Relaxed surfaces of LiNb2O5 (Cmcm)

Miller indices refer to the conventional cell with roughly a = 3.9 Å, b = 10.0 Å, c = 10.6 Å. A slab's termination, or an adsorbate's site, needn't be the most stable one. Unless it was free, the lattice is the bulk crystal's, which may come from another functional.

A (023) slab with N added as an adsorbate (Li12NNb24O60), relaxed in r2SCAN with the first 54 atoms held:
97
Lattice="7.7603 0 0 1.9401 18.1479 0 0 0 22.9032" pbc="T T F"
O 3.88 2.338 6.291
O 7.76 2.338 6.291
O 1.94 8.324 6.484
O 5.82 8.324 6.484
O 3.88 5.31 6.695
O 7.76 5.31 6.695
O 1.94 0.182 6.937
O 5.82 0.182 6.937
Li 1.94 6.408 6.935
Li 5.82 6.408 6.935
O 1.94 12.036 6.933
O 5.82 12.036 6.933
Nb 3.88 0.612 7.345
Nb 7.76 0.612 7.345
Nb 1.94 9.84 7.346
Nb 5.82 9.84 7.346
O 3.88 10.348 7.314
O 7.76 10.348 7.314
Nb 3.88 12.55 7.362
Nb 7.76 12.55 7.362
Nb 3.88 3.746 7.525
Nb 7.76 3.746 7.525
O 3.88 14.324 7.908
O 7.76 14.324 7.908
Li 3.88 16.423 7.933
Li 7.76 16.423 7.933
O 1.94 3.75 8.068
O 5.82 3.75 8.068
O 1.94 17.012 8.41
O 5.82 17.012 8.41
O 3.88 1.672 8.77
O 7.76 1.672 8.77
O 1.94 6.469 8.97
O 5.82 6.469 8.97
O 1.94 9.367 9.204
O 5.82 9.367 9.204
O 3.88 12.221 9.318
O 7.76 12.221 9.318
O 3.88 4.319 9.649
O 7.76 4.319 9.649
Li 3.88 10.249 9.8
Li 7.76 10.249 9.8
Nb 1.94 4.625 10.058
Nb 5.82 4.625 10.058
Nb 3.88 13.943 10.113
Nb 7.76 13.943 10.113
O 1.94 14.38 10.245
O 5.82 14.38 10.245
O 3.88 16.1 10.159
O 7.76 16.1 10.159
Nb 1.94 7.707 10.345
Nb 5.82 7.707 10.345
Nb 1.94 16.536 10.29
Nb 5.82 16.536 10.29
Li 7.766 1.95 10.626
Li 3.888 2.154 10.615
O 3.879 8.006 10.749
O 7.759 8.003 10.749
O 7.76 0.073 10.887
O 3.882 0.166 11.021
O 1.885 2.966 11.183
O 5.88 2.964 11.181
O 1.956 5.862 11.431
O 5.821 5.863 11.431
O 3.873 10.653 11.632
O 7.759 10.651 11.632
O 3.899 13.46 11.983
O 7.74 13.459 11.983
O 1.937 8.578 12.326
O 5.816 8.576 12.325
O 1.943 16.081 12.349
Li 5.82 14.049 12.512
O 5.824 16.213 12.452
Li 1.94 14.194 12.588
O 3.888 2.043 12.898
Nb 3.878 8.586 12.882
Nb 7.758 8.587 12.88
Nb 5.827 18.004 12.922
Nb 1.912 2.461 13.035
Nb 5.865 2.463 13.034
O 7.768 1.879 13.106
Nb 3.875 11.719 13.052
Nb 7.762 11.719 13.052
O 1.939 12.127 13.439
O 5.819 12.136 13.449
O 2.108 0.323 13.504
O 5.666 0.322 13.503
Li 2.069 5.882 13.489
Li 5.943 5.893 13.49
Nb 1.946 17.699 13.474
O 3.852 7.024 13.71
O 7.73 7.026 13.707
O 1.941 3.968 13.906
O 5.86 3.975 13.898
O 3.881 9.994 14.108
O 7.756 9.994 14.108
N 1.945 17.119 15.048

A (110) slab with N added as an adsorbate (Li12NNb24O60), relaxed in r2SCAN with the first 48 atoms held:
97
Lattice="-10.6353 0 0 -5.3176 -10.4271 0 0 0 24.2808" pbc="T T F"
O -9.406 -4.745 6.233
O -4.088 -4.745 6.233
O -9.406 -0.469 6.233
O -4.088 -0.469 6.233
O -13.89 -7.82 6.539
O -8.572 -7.82 6.539
Li -8.337 -2.607 6.823
Li -3.02 -2.607 6.823
Nb -13.356 -9.663 6.917
Nb -8.039 -9.663 6.917
Nb -13.356 -5.978 6.917
Nb -8.039 -5.978 6.917
O -12.373 -4.019 7.103
O -7.055 -4.019 7.103
O -7.055 -1.195 7.103
O -1.737 -1.195 7.103
O -11.526 -9.287 7.257
O -6.208 -9.287 7.257
O -11.526 -6.354 7.257
O -6.208 -6.354 7.257
Li -10.399 -7.82 7.683
Li -5.082 -7.82 7.683
Nb -10.697 -4.492 7.681
Nb -5.379 -4.492 7.681
Nb -10.697 -0.721 7.681
Nb -5.379 -0.721 7.681
O -10.061 -2.607 7.961
O -4.743 -2.607 7.961
O -14.365 -9.702 8.533
O -9.047 -9.702 8.533
O -9.047 -5.939 8.533
O -3.73 -5.939 8.533
O -11.016 -4.747 9.675
O -5.698 -4.747 9.675
O -5.698 -0.466 9.675
O -0.38 -0.466 9.675
Li -9.749 -2.607 10.125
Li -4.432 -2.607 10.125
O -10.131 -7.82 10.347
O -4.813 -7.82 10.347
Nb -14.753 -9.634 10.495
Nb -9.435 -9.634 10.495
Nb -9.435 -6.007 10.495
Nb -4.117 -6.007 10.495
O -8.542 -4.037 10.641
O -3.224 -4.037 10.641
O -8.542 -1.177 10.641
O -3.224 -1.177 10.641
O -7.734 -9.224 11.023
O -13.05 -6.417 11.015
O -13.068 -9.257 11.136
O -7.75 -6.387 11.13
Nb -12.193 -4.454 11.304
Nb -6.863 -4.423 11.286
Nb -6.863 -0.793 11.29
Nb -1.56 -0.76 11.307
O -6.147 -2.608 11.434
O -11.486 -2.606 11.509
Li -11.856 -7.817 11.664
Li -6.525 -7.823 11.654
O -10.606 -9.93 12.137
O -5.257 -9.908 12.089
O -10.567 -5.717 12.084
O -5.302 -5.723 12.13
O -12.604 -4.916 13.181
O -7.314 -4.41 13.226
O -7.303 -0.815 13.229
O -1.96 -0.332 13.188
Li -11.014 -2.596 13.465
O -2.416 -2.633 13.744
O -11.58 -7.775 13.838
O -6.237 -7.846 13.892
Li -5.885 -2.57 13.885
Nb -5.727 -9.743 14.135
Nb -11.034 -5.904 14.127
Nb -10.8 -9.671 14.159
Nb -5.511 -5.925 14.157
O -10.062 -4.023 14.215
O -10.058 -1.17 14.236
O -4.788 -4.064 14.342
O -4.748 -1.103 14.41
O -14.634 -9.339 14.841
Nb -8.318 -4.422 14.802
Nb -8.304 -0.75 14.806
O -9.272 -9.11 14.858
O -3.927 -6.375 14.882
O -9.32 -6.269 14.864
Nb -2.938 -4.115 14.895
Nb -2.902 -1.19 14.919
Li -13.366 -7.92 15.012
Li -8.015 -7.648 15.052
O -7.823 -2.594 15.287
O -12.186 -9.964 15.48
O -6.878 -5.643 15.486
O -6.845 -10.28 15.57
O -12.141 -5.399 15.564
N -2.964 -2.66 16.129
